Relaxed structures from a DFT study of a Si dangling bond (backed by two Si and one O) near the interface of Al2O3/SiO2 on Si(001)

They can include metastable forms and reference structures, such as a clean host or a free molecule. Learned potentials proposed many of the starting structures, and made any amorphous part.

A periodic cell (Al42H3O119Si118, charge -1), relaxed in r2SCAN:
282
Lattice="10.8885 0 0 0 10.8885 0 -0.3053 0.1939 35.7492" pbc="T T T"
Si 7.1 7.083 0.089
Si 1.062 6.574 0.278
Si 6.618 1.136 0.434
Si 9.255 9.376 0.404
Si 3.611 3.558 0.528
Si 9.84 4.28 0.52
Si 2.004 1.796 0.615
Si 4.321 9.943 0.553
Si 5.484 8.155 1.528
Si 2.697 5.44 1.6
Si 8.176 5.525 1.6
Si 0.01 8.212 1.64
Si 5.451 2.727 1.728
Si 0.152 2.727 1.755
Si 8.152 10.89 1.783
Si 2.875 0.143 2.009
Si 4.113 6.813 2.929
Si 9.591 1.379 3.045
Si 6.837 4.15 2.993
Si 9.54 6.854 3.044
Si 1.416 4.146 3.134
Si 6.791 9.491 3.072
Si 1.384 9.553 3.057
Si 4.239 1.459 3.308
Si 8.217 2.773 4.369
Si 0.003 5.486 4.435
Si 5.467 5.49 4.37
Si 2.775 8.169 4.367
Si 8.193 8.192 4.433
Si 0.03 10.911 4.433
Si 2.789 2.823 4.525
Si 5.533 10.865 4.524
Si 1.398 1.399 5.794
Si 6.908 1.393 5.789
Si 9.549 4.108 5.795
Si 4.153 4.171 5.836
Si 1.407 6.835 5.766
Si 6.826 6.83 5.774
Si 4.108 9.522 5.806
Si 9.558 9.56 5.796
Si 5.519 2.751 7.13
Si 8.188 5.479 7.144
Si 0.051 8.197 7.129
Si 2.754 10.915 7.144
Si 8.231 0.041 7.177
Si 0.041 2.754 7.165
Si 2.76 5.505 7.173
Si 5.482 8.179 7.17
Si 4.141 1.393 8.485
Si 9.59 1.382 8.537
Si 1.409 4.125 8.535
Si 6.835 4.124 8.508
Si 4.108 6.849 8.547
Si 9.575 6.841 8.498
Si 1.405 9.547 8.503
Si 6.855 9.557 8.527
Si 8.213 2.776 9.836
Si 2.811 2.763 9.87
Si 0.046 5.508 9.892
Si 5.455 5.464 9.883
Si 2.752 8.214 9.902
Si 8.239 8.198 9.891
Si 0.06 10.88 9.877
Si 5.453 10.897 9.869
Si 6.827 1.418 11.142
Si 1.475 1.338 11.172
Si 9.559 4.131 11.212
Si 6.822 6.838 11.208
Si 4.114 4.139 11.309
Si 1.402 6.874 11.3
Si 4.102 9.541 11.287
Si 9.631 9.519 11.293
Si 0.126 2.74 12.428
Si 8.191 10.952 12.453
Si 5.502 2.72 12.582
Si 8.155 5.481 12.569
Si 5.499 8.176 12.616
Si 2.732 5.52 12.697
Si 2.766 10.926 12.655
Si 0.092 8.181 12.782
Si 9.606 1.432 13.711
Si 6.788 9.719 13.831
Si 1.305 4.071 13.946
Si 4.215 1.334 13.959
Si 6.866 4.066 13.964
Si 9.492 6.74 14.03
Si 4.17 6.839 14.1
Si 1.478 9.623 14.194
Si 8.669 3.063 15.093
Si 8.35 8.539 15.072
Si 2.955 2.911 15.152
Si 10.343 4.859 15.218
Si 10.566 10.82 15.233
Si 5.247 5.098 15.328
O 9.591 9.532 15.419
Si 3.237 8.558 15.451
Si 5.529 10.913 15.477
O 4.024 4.063 15.614
O 4.415 9.633 15.622
O 8.304 2.249 16.493
O 2.328 2.357 16.572
H 10.73 5.162 16.627
O 7.705 8.306 16.577
O 10.452 0.67 16.704
O 5.808 5.374 16.838
O 2.95 8.142 17.045
Si 9.201 1.348 17.506
Si 8.089 7.814 18.032
O 7.888 6.231 18.099
Si 2.56 2.381 18.153
O 3.809 10.41 18.245
Si 6.498 5.412 18.279
O 8.362 0.296 18.388
Si 3.264 8.896 18.433
O 9.835 2.451 18.52
O 4.129 2.028 18.566
O 9.583 8.062 18.616
O 2.271 3.836 18.841
O 1.611 1.292 18.88
O 6.919 4.003 18.961
O 7.087 8.644 19.146
O 1.834 9.014 19.225
Si 4.327 0.608 19.3
O 5.657 6.143 19.411
O 4.209 8.292 19.559
Al 7.598 10.359 19.677
O 5.834 0.24 19.89
Al 5.742 7.721 20.049
Si 9.935 2.718 20.078
Si 9.678 8.013 20.242
O 0.076 3.923 20.319
Si 1.695 4.038 20.343
Al 1.529 1.024 20.57
Si 7.05 3.794 20.556
O 9.175 9.534 20.628
O 3.484 0.694 20.748
O 10.536 1.333 20.838
O 8.515 3.076 20.757
Si 1.548 8.773 20.764
O 2.138 5.428 20.945
O 8.915 6.79 20.881
O 0.257 7.869 20.873
O 5.879 2.817 21.047
O 2.138 2.673 21.242
O 7.794 0.448 21.314
Al 6.241 1.181 21.41
O 1.364 10.27 21.484
O 7.146 5.041 21.621
Al 9.488 10.96 21.645
O 6.055 7.937 21.754
O 2.52 8.163 21.936
Al 8.795 5.617 22.139
Al 3.551 1.924 22.211
Al 2.842 6.392 22.162
O 4.462 5.829 22.493
O 5.145 1.15 22.785
O 9.853 4.521 22.893
Al 6.251 5.972 23.01
Al 2.343 9.916 23.038
Al 5.567 8.627 23.237
O 10.012 10.841 23.256
O 2.595 0.816 23.371
O 3.359 3.158 23.539
O 8.059 6.438 23.537
O 4.038 9.53 23.539
O 2.323 5.828 23.774
Al 4.007 4.766 23.912
O 5.878 4.553 24.045
O 6.397 9.994 24.08
O 0.501 2.465 24.238
Al 4.924 10.999 24.16
O 5.797 7.275 24.29
Al 10.11 3.738 24.372
Al 10.191 1.15 24.466
Al 2.206 2.186 24.505
O -0.155 7.527 24.451
O 1.661 9.421 24.606
Al 1.028 6.279 24.831
Al 9.001 7.203 24.777
O 8.958 2.348 24.886
O 8.832 8.943 25.026
Al -0.144 9.271 25.204
O -0.062 4.962 25.421
Al 7.321 9.621 25.535
O -0.112 0.162 25.726
O 4.098 4.719 25.694
Al 3.14 9.388 25.658
O 4.166 10.949 25.75
Al 5.937 4.257 25.776
O 3.753 7.764 25.917
O 5.782 2.319 25.964
Al 5.398 7.196 26.009
Al 7.636 2.13 26.197
O 2.666 2.18 26.216
O 7.695 0.235 26.308
O 7.62 3.933 26.352
O 1.481 6.562 26.522
O 8.857 6.747 26.509
O 6.236 8.668 26.625
O 6.287 5.849 26.719
Al 4.329 1.714 26.817
O -0.15 9.066 27.027
Al 3.332 4.695 27.242
Al 0.279 5.351 27.202
Al 7.983 5.385 27.308
O 2.494 9.215 27.32
Al 2.627 7.448 27.532
Al 0.179 10.98 27.46
O 1.65 4.227 27.561
O -0.061 2.073 27.695
Al 9.604 7.93 27.721
O 9.653 4.519 27.818
O 8.103 1.913 27.95
Al 1.66 2.415 27.87
O 4.189 3.318 27.989
O 3.899 6.204 27.958
O 1.768 0.58 28.069
Al 8.124 10.969 28.054
O 8.186 8.899 28.239
O 4.369 0.709 28.405
Al 9.465 2.864 28.425
Al 6.405 8.753 28.429
O 10.571 6.624 28.491
Al 3.039 10.358 28.49
O 9.781 10.849 28.702
O 4.643 9.03 28.882
O 6.677 10.717 29.001
O 8.083 5.755 29.327
O 6.032 7.124 29.418
O 2.313 7.243 29.408
Si 5.476 0.703 29.708
O 2.266 2.723 29.68
Al 9.901 5.298 29.663
Al 4.128 6.722 29.683
Al 4.043 3.267 29.762
O 9.353 3.549 30.048
O 5.369 2.211 30.221
O 0.803 4.836 30.233
O 2.836 9.884 30.198
Si 9.953 10.749 30.349
O 4.102 5.014 30.432
Si 7.109 6.465 30.457
Si 4.319 9.239 30.514
O 0.565 0.178 30.684
Al 1.222 6.714 30.732
O 9.688 9.205 30.689
O 8.928 0.914 30.924
Si 1.381 3.437 30.935
O 5.15 10.558 30.942
O 10.25 6.629 31
O 4.338 7.814 31.174
O 7.847 7.648 31.273
Al 9.429 2.499 31.472
Al 1.704 10.13 31.51
Si 9.398 7.907 31.573
O 0.262 2.671 31.738
O 6.588 5.582 31.718
O 2.698 3.611 31.935
O 1.187 8.442 31.928
Si 3.373 5.088 31.991
O 2.229 6.155 32.025
O 8.296 2.872 32.662
O 2.617 10.948 32.705
O 4.46 5.336 33.121
O 9.818 8.069 33.127
Si 6.051 5.548 33.29
Si 0.507 8.378 33.449
O 6.6 4.26 34.049
O 0.644 9.903 33.96
Si 7.736 3.113 34.108
Si 2.021 10.784 34.176
O 6.344 6.788 34.306
O 1.136 7.369 34.529
O 7.036 1.835 34.81
H 3.641 3.955 34.85
O 1.583 1.286 34.864
O 8.959 3.628 35.02
O 3.012 9.833 35.043
H 9.466 10.317 34.991
O 7.89 8.453 35.554
O 5.164 0.26 35.705
O 10.556 5.603 35.656

A periodic cell (Al42H3O119Si118, net moment 1 μB), relaxed in r2SCAN:
282
Lattice="10.8885 0 0 0 10.8885 0 -0.3053 0.1939 35.7492" pbc="T T T"
Si 7.096 7.087 0.082
Si 1.06 6.572 0.272
Si 6.615 1.139 0.426
Si 9.253 9.381 0.398
Si 3.608 3.559 0.525
Si 9.838 4.277 0.521
Si 2.001 1.796 0.616
Si 4.317 9.943 0.553
Si 5.483 8.155 1.525
Si 2.694 5.44 1.597
Si 8.173 5.526 1.594
Si 0.008 8.213 1.633
Si 5.448 2.727 1.723
Si 0.153 2.728 1.759
Si 8.15 10.894 1.778
Si 2.874 0.145 2.011
Si 4.111 6.813 2.923
Si 9.589 1.379 3.041
Si 6.835 4.152 2.985
Si 9.538 6.855 3.036
Si 1.416 4.148 3.133
Si 6.79 9.493 3.066
Si 1.381 9.553 3.051
Si 4.239 1.461 3.305
Si 8.213 2.774 4.361
Si 0 5.487 4.428
Si 5.465 5.49 4.362
Si 2.771 8.169 4.359
Si 8.191 8.193 4.424
Si 0.027 10.91 4.427
Si 2.788 2.824 4.521
Si 5.532 10.865 4.519
Si 1.395 1.399 5.785
Si 6.907 1.393 5.782
Si 9.546 4.108 5.787
Si 4.151 4.172 5.83
Si 1.405 6.835 5.758
Si 6.824 6.83 5.764
Si 4.105 9.521 5.798
Si 9.556 9.559 5.789
Si 5.516 2.75 7.122
Si 8.185 5.479 7.134
Si 0.048 8.195 7.121
Si 2.751 10.914 7.134
Si 8.23 0.04 7.168
Si 0.039 2.753 7.155
Si 2.756 5.504 7.165
Si 5.479 8.178 7.16
Si 4.138 1.392 8.473
Si 9.588 1.382 8.528
Si 1.404 4.125 8.526
Si 6.834 4.123 8.497
Si 4.104 6.849 8.537
Si 9.574 6.837 8.49
Si 1.403 9.545 8.493
Si 6.853 9.554 8.515
Si 8.217 2.781 9.826
Si 2.808 2.762 9.856
Si 0.042 5.506 9.887
Si 5.45 5.46 9.868
Si 2.745 8.209 9.893
Si 8.236 8.194 9.878
Si 0.056 10.876 9.864
Si 5.451 10.896 9.853
Si 6.825 1.419 11.121
Si 1.463 1.343 11.155
Si 9.558 4.13 11.212
Si 6.828 6.821 11.191
Si 4.103 4.144 11.293
Si 1.397 6.872 11.295
Si 4.102 9.54 11.27
Si 9.633 9.51 11.279
Si 8.215 0.087 12.424
Si 0.124 2.739 12.43
Si 5.523 2.747 12.553
Si 8.153 5.477 12.573
Si 5.475 8.141 12.588
Si 2.734 10.9 12.63
Si 2.725 5.519 12.694
Si 0.085 8.174 12.781
Si 9.612 1.432 13.723
Si 6.877 9.623 13.752
Si 4.122 1.426 13.882
Si 1.286 4.084 13.95
Si 6.864 4.069 13.976
Si 9.497 6.722 14.041
Si 4.166 6.828 14.106
Si 1.464 9.619 14.198
Si 8.657 3.049 15.107
Si 8.383 8.505 15.11
Si 5.428 10.832 15.11
Si 2.916 2.952 15.185
Si 10.332 4.847 15.242
Si 10.565 10.821 15.25
Si 5.249 5.098 15.345
Si 3.213 8.541 15.449
O 9.603 9.522 15.431
O 4.017 4.07 15.629
O 4.401 9.645 15.59
O 8.274 2.209 16.487
O 2.326 2.346 16.583
H 10.729 5.157 16.644
O 7.685 8.334 16.59
O 10.443 0.669 16.715
O 5.814 5.365 16.846
O 2.973 8.162 17.044
Si 9.184 1.333 17.522
Si 8.078 7.826 18.048
O 7.89 6.241 18.078
Si 2.57 2.372 18.171
O 3.866 10.406 18.237
Si 6.509 5.413 18.29
O 8.325 0.271 18.369
Si 3.282 8.907 18.447
O 9.809 2.438 18.527
O 4.144 2.012 18.552
O 9.577 8.076 18.611
O 2.287 3.83 18.843
O 1.621 1.28 18.886
O 6.938 4.008 18.966
O 7.08 8.646 19.157
O 1.852 9.044 19.225
Si 4.339 0.605 19.322
O 5.666 6.147 19.413
O 4.213 8.28 19.563
Al 7.606 10.355 19.709
O 5.845 0.242 19.907
Si 9.938 2.717 20.087
Al 5.743 7.717 20.072
Si 9.684 8.017 20.241
O 0.085 3.92 20.297
Si 1.703 4.039 20.346
Al 1.533 1.023 20.584
Si 7.058 3.798 20.567
O 9.181 9.541 20.628
O 3.487 0.694 20.752
O 10.541 1.332 20.837
O 8.52 3.076 20.765
O 0.27 7.87 20.844
Si 1.56 8.779 20.764
O 2.145 5.431 20.94
O 8.92 6.794 20.875
O 5.886 2.817 21.041
O 2.144 2.674 21.239
O 7.806 0.455 21.322
Al 6.252 1.188 21.433
O 1.366 10.269 21.488
O 7.152 5.048 21.623
Al 9.499 10.962 21.661
O 6.066 7.954 21.762
O 2.526 8.16 21.931
Al 8.801 5.626 22.146
Al 3.551 1.928 22.23
Al 2.847 6.391 22.167
O 4.469 5.831 22.494
O 5.148 1.159 22.796
O 9.857 4.519 22.883
Al 6.256 5.969 23.031
Al 2.346 9.923 23.052
Al 5.569 8.629 23.25
O 10.026 10.844 23.265
O 2.586 0.824 23.369
O 3.355 3.164 23.544
O 8.064 6.441 23.542
O 4.046 9.544 23.523
O 2.325 5.83 23.775
Al 4.008 4.77 23.92
O 5.879 4.547 24.05
O 6.403 9.995 24.089
O 0.5 2.47 24.241
Al 4.934 11.001 24.173
O 5.797 7.272 24.298
Al 10.108 3.742 24.372
Al 10.193 1.154 24.48
Al 2.203 2.191 24.516
O -0.15 7.531 24.451
O 1.666 9.424 24.613
Al 1.032 6.283 24.837
Al 9.007 7.205 24.788
O 8.956 2.35 24.884
O 8.836 8.945 25.029
Al -0.141 9.272 25.216
O -0.064 4.968 25.419
Al 7.326 9.62 25.548
O -0.106 0.163 25.735
O 4.099 4.722 25.699
Al 3.136 9.393 25.679
Al 5.938 4.256 25.784
O 4.163 10.949 25.754
O 3.752 7.769 25.917
O 5.782 2.316 25.966
Al 5.394 7.196 26.021
Al 7.637 2.13 26.203
O 2.668 2.182 26.222
O 7.699 0.237 26.313
O 7.621 3.932 26.355
O 1.482 6.564 26.526
O 8.859 6.749 26.516
O 6.236 8.669 26.631
O 6.289 5.849 26.722
Al 4.331 1.718 26.828
O -0.147 9.066 27.035
Al 3.333 4.698 27.249
Al 0.278 5.352 27.205
Al 7.985 5.385 27.314
O 2.493 9.215 27.334
Al 2.624 7.448 27.544
Al 0.181 10.983 27.471
O 1.651 4.228 27.563
O -0.059 2.073 27.699
Al 9.606 7.931 27.731
O 9.654 4.518 27.819
Al 1.661 2.417 27.878
O 8.103 1.915 27.955
O 4.193 3.321 27.994
O 3.903 6.209 27.96
O 1.772 0.582 28.075
Al 8.125 10.971 28.061
O 8.188 8.901 28.243
O 4.372 0.711 28.411
Al 9.467 2.864 28.428
Al 6.408 8.755 28.437
O 10.575 6.622 28.496
Al 3.042 10.361 28.501
O 9.781 10.85 28.71
O 4.646 9.031 28.89
O 6.679 10.717 29.008
O 8.086 5.755 29.33
O 6.034 7.123 29.422
O 2.316 7.241 29.415
Si 5.48 0.704 29.716
O 2.268 2.725 29.685
Al 9.903 5.297 29.667
Al 4.132 6.724 29.688
Al 4.046 3.268 29.768
O 9.358 3.549 30.051
O 5.372 2.213 30.228
O 0.806 4.836 30.239
O 2.84 9.885 30.207
O 4.103 5.016 30.437
Si 9.952 10.75 30.357
Si 7.111 6.464 30.46
Si 4.325 9.24 30.523
O 0.566 0.18 30.686
Al 1.224 6.707 30.735
O 9.687 9.207 30.7
O 8.928 0.915 30.935
Si 1.383 3.437 30.941
O 10.252 6.629 31.005
O 5.153 10.56 30.951
O 4.342 7.814 31.181
O 7.848 7.645 31.279
Al 9.432 2.501 31.475
Al 1.705 10.131 31.51
Si 9.398 7.906 31.578
O 0.264 2.672 31.746
O 6.589 5.579 31.721
O 2.699 3.612 31.942
O 1.188 8.447 31.937
Si 3.374 5.09 31.994
O 2.231 6.158 32.033
O 8.299 2.886 32.663
O 2.606 10.949 32.715
O 4.461 5.329 33.128
O 9.817 8.064 33.135
Si 6.051 5.55 33.29
Si 0.505 8.376 33.451
O 0.635 9.896 33.983
Si 7.736 3.116 34.107
O 6.611 4.275 34.066
Si 2.009 10.78 34.182
O 6.337 6.795 34.306
O 1.138 7.364 34.53
O 7.026 1.837 34.802
H 3.64 3.96 34.848
O 1.572 1.283 34.874
O 8.958 3.606 35.037
H 9.462 10.326 34.988
O 3.004 9.833 35.052
O 7.886 8.457 35.559
O 5.163 0.258 35.709
O 10.554 5.599 35.66

A periodic cell (Al42H3O119Si118, charge +1), relaxed in r2SCAN:
282
Lattice="10.8885 0 0 0 10.8885 0 -0.3053 0.1939 35.7492" pbc="T T T"
Si 7.09 7.092 0.073
Si 1.057 6.575 0.264
Si 6.612 1.145 0.416
Si 9.249 9.39 0.387
Si 3.605 3.564 0.519
Si 9.834 4.278 0.518
Si 1.998 1.802 0.617
Si 4.312 9.948 0.551
Si 5.48 8.161 1.52
Si 2.691 5.444 1.591
Si 8.17 5.534 1.587
Si 0.005 8.22 1.621
Si 5.446 2.734 1.715
Si 8.148 0.014 1.77
Si 0.152 2.735 1.76
Si 2.874 0.152 2.013
Si 4.108 6.819 2.915
Si 9.586 1.385 3.035
Si 6.833 4.158 2.977
Si 9.536 6.863 3.026
Si 1.377 9.558 3.042
Si 1.416 4.155 3.129
Si 6.788 9.501 3.057
Si 4.241 1.471 3.301
Si 2.769 8.174 4.349
Si 0.025 0.027 4.418
Si 8.212 2.781 4.352
Si -0.002 5.496 4.42
Si 5.463 5.496 4.353
Si 8.19 8.2 4.414
Si 2.788 2.831 4.514
Si 5.534 10.873 4.513
Si 1.403 6.842 5.749
Si 1.394 1.405 5.774
Si 6.909 1.402 5.777
Si 9.545 4.115 5.776
Si 4.151 4.179 5.822
Si 6.823 6.838 5.752
Si 4.104 9.528 5.785
Si 9.554 9.564 5.779
Si 0.039 2.761 7.143
Si 5.517 2.759 7.112
Si 8.184 5.488 7.122
Si 0.045 8.201 7.11
Si 5.477 8.185 7.145
Si 2.749 10.921 7.121
Si 8.233 0.046 7.161
Si 2.754 5.51 7.155
Si 4.136 1.399 8.458
Si 9.594 1.391 8.52
Si 1.4 4.133 8.516
Si 6.834 4.133 8.486
Si 9.574 6.842 8.48
Si 4.103 6.858 8.522
Si 1.402 9.551 8.478
Si 6.852 9.559 8.501
Si 2.812 2.772 9.84
Si 8.221 2.793 9.815
Si 5.45 10.902 9.836
Si 0.038 5.51 9.88
Si 5.447 5.472 9.853
Si 2.734 8.207 9.876
Si 8.237 8.203 9.864
Si 0.064 10.881 9.855
Si 1.468 1.36 11.146
Si 6.824 1.426 11.099
Si 9.559 4.134 11.209
Si 6.841 6.819 11.177
Si 4.099 9.536 11.243
Si 4.099 4.161 11.276
Si 1.391 6.875 11.289
Si 9.639 9.513 11.263
Si 8.238 0.117 12.395
Si 0.125 2.745 12.431
Si 5.543 2.78 12.523
Si 8.153 5.478 12.576
Si 5.446 8.117 12.563
Si 2.719 10.871 12.617
Si 2.718 5.524 12.689
Si 0.076 8.174 12.775
Si 9.615 1.444 13.73
Si 6.948 9.572 13.686
Si 4.058 1.529 13.827
Si 1.263 4.108 13.953
Si 6.86 4.077 13.986
Si 9.497 6.72 14.047
Si 4.159 6.822 14.113
Si 1.442 9.617 14.205
Si 5.253 10.699 14.709
Si 8.644 3.045 15.122
Si 8.393 8.485 15.144
Si 2.865 2.995 15.221
Si 10.315 4.851 15.264
Si 10.556 10.833 15.261
Si 5.246 5.099 15.362
O 9.592 9.53 15.414
Si 3.171 8.517 15.454
O 4.37 9.661 15.545
O 4.006 4.074 15.629
O 8.249 2.182 16.481
O 2.304 2.342 16.593
O 7.667 8.354 16.599
O 10.429 0.669 16.722
H 10.727 5.163 16.66
O 5.804 5.356 16.857
O 2.982 8.171 17.046
Si 9.165 1.325 17.538
O 7.883 6.245 18.05
Si 8.065 7.831 18.064
Si 2.561 2.365 18.19
O 3.876 10.4 18.232
Si 6.512 5.413 18.302
O 8.299 0.254 18.36
O 4.139 2 18.537
O 9.785 2.437 18.53
Si 3.278 8.911 18.464
O 9.566 8.082 18.61
O 2.284 3.828 18.842
O 1.612 1.27 18.891
O 6.946 4.01 18.97
O 7.067 8.646 19.159
O 1.847 9.046 19.227
Si 4.336 0.602 19.329
O 5.672 6.152 19.417
O 4.208 8.266 19.561
Al 7.598 10.353 19.729
O 5.84 0.242 19.911
Si 9.931 2.718 20.095
Al 5.737 7.718 20.091
Si 9.677 8.019 20.245
O 0.082 3.92 20.282
Si 1.7 4.042 20.351
Al 1.526 1.021 20.597
Si 7.056 3.798 20.578
O 9.173 9.544 20.627
O 3.479 0.695 20.749
O 10.535 1.331 20.834
O 8.515 3.073 20.77
O 0.264 7.868 20.836
Si 1.555 8.777 20.772
O 2.147 5.433 20.936
O 8.909 6.793 20.866
O 5.88 2.814 21.032
O 2.14 2.675 21.235
O 7.801 0.46 21.322
Al 6.245 1.19 21.445
O 1.361 10.267 21.49
O 7.147 5.049 21.628
Al 9.492 10.964 21.671
O 6.068 7.989 21.762
O 2.524 8.155 21.927
Al 3.542 1.932 22.244
Al 8.797 5.631 22.151
Al 2.847 6.39 22.173
O 4.472 5.833 22.497
O 5.138 1.164 22.803
O 9.854 4.515 22.875
Al 6.256 5.959 23.056
Al 2.342 9.932 23.064
Al 5.564 8.634 23.261
O 10.023 10.85 23.269
O 2.567 0.833 23.363
O 3.343 3.169 23.547
O 8.061 6.44 23.547
O 4.044 9.556 23.514
O 2.321 5.829 23.775
Al 4.002 4.771 23.928
O 5.871 4.537 24.057
O 6.401 9.997 24.098
O 0.491 2.473 24.243
Al 4.936 11.004 24.185
O 5.792 7.271 24.301
Al 10.1 3.745 24.372
Al 10.186 1.157 24.49
Al 2.192 2.195 24.525
O -0.153 7.533 24.451
O 1.662 9.426 24.619
Al 1.029 6.285 24.841
Al 9.006 7.205 24.797
O 8.947 2.353 24.884
O 8.833 8.945 25.031
Al -0.145 9.271 25.226
O -0.072 4.972 25.416
Al 7.325 9.619 25.557
O -0.109 0.162 25.739
O 4.092 4.724 25.704
Al 3.126 9.396 25.692
Al 5.929 4.253 25.796
O 4.151 10.95 25.756
O 3.744 7.772 25.915
O 5.774 2.313 25.967
Al 5.385 7.197 26.029
Al 7.63 2.13 26.209
O 2.662 2.184 26.227
O 7.697 0.238 26.317
O 7.613 3.931 26.36
O 1.477 6.564 26.529
O 8.855 6.749 26.521
O 6.23 8.669 26.636
O 6.283 5.849 26.723
Al 4.324 1.72 26.836
O -0.152 9.066 27.041
Al 0.271 5.352 27.208
Al 3.326 4.701 27.255
Al 7.979 5.384 27.319
O 2.487 9.214 27.345
Al 0.175 10.986 27.478
O 1.644 4.229 27.567
Al 2.614 7.449 27.552
O -0.065 2.072 27.7
Al 9.601 7.931 27.739
O 9.648 4.519 27.82
Al 1.655 2.419 27.885
O 8.096 1.916 27.959
O 4.189 3.325 27.996
O 3.9 6.214 27.96
O 1.768 0.584 28.079
Al 8.119 10.973 28.067
O 8.183 8.901 28.246
O 4.368 0.713 28.417
Al 9.461 2.865 28.429
Al 6.403 8.757 28.442
O 10.572 6.621 28.502
Al 3.038 10.364 28.508
O 9.774 10.853 28.717
O 4.642 9.032 28.896
O 6.674 10.717 29.013
O 8.082 5.754 29.334
O 6.03 7.123 29.425
O 2.312 7.241 29.419
Si 5.477 0.706 29.722
O 2.265 2.727 29.691
Al 9.898 5.296 29.67
Al 4.13 6.728 29.691
Al 4.044 3.27 29.771
O 9.356 3.548 30.052
O 5.369 2.215 30.233
O 0.802 4.836 30.244
O 2.839 9.887 30.213
O 4.097 5.018 30.441
Si 9.944 10.752 30.364
Si 7.107 6.464 30.462
Si 4.323 9.241 30.529
O 0.559 0.185 30.688
Al 1.218 6.699 30.731
O 9.683 9.208 30.708
O 8.921 0.915 30.947
Si 1.379 3.437 30.947
O 10.249 6.629 31.009
O 5.15 10.562 30.958
O 4.34 7.814 31.187
O 7.843 7.642 31.286
Al 9.43 2.502 31.476
Al 1.7 10.136 31.507
Si 9.394 7.905 31.582
O 6.582 5.579 31.724
O 0.26 2.674 31.753
O 2.693 3.616 31.95
O 1.184 8.456 31.944
Si 3.367 5.093 31.996
O 2.226 6.164 32.036
O 8.296 2.902 32.662
O 2.588 10.952 32.724
O 4.454 5.327 33.134
O 9.813 8.059 33.142
Si 6.043 5.553 33.288
Si 0.5 8.377 33.451
O 0.622 9.89 34.009
Si 7.73 3.124 34.103
O 6.612 4.289 34.08
Si 1.992 10.779 34.187
O 6.326 6.803 34.306
O 1.139 7.362 34.529
O 7.017 1.842 34.794
H 3.639 3.966 34.844
O 1.558 1.282 34.884
O 8.952 3.595 35.048
H 9.45 10.339 34.978
O 2.994 9.838 35.061
O 7.879 8.464 35.562
O 5.159 0.263 35.713
O 10.549 5.601 35.664
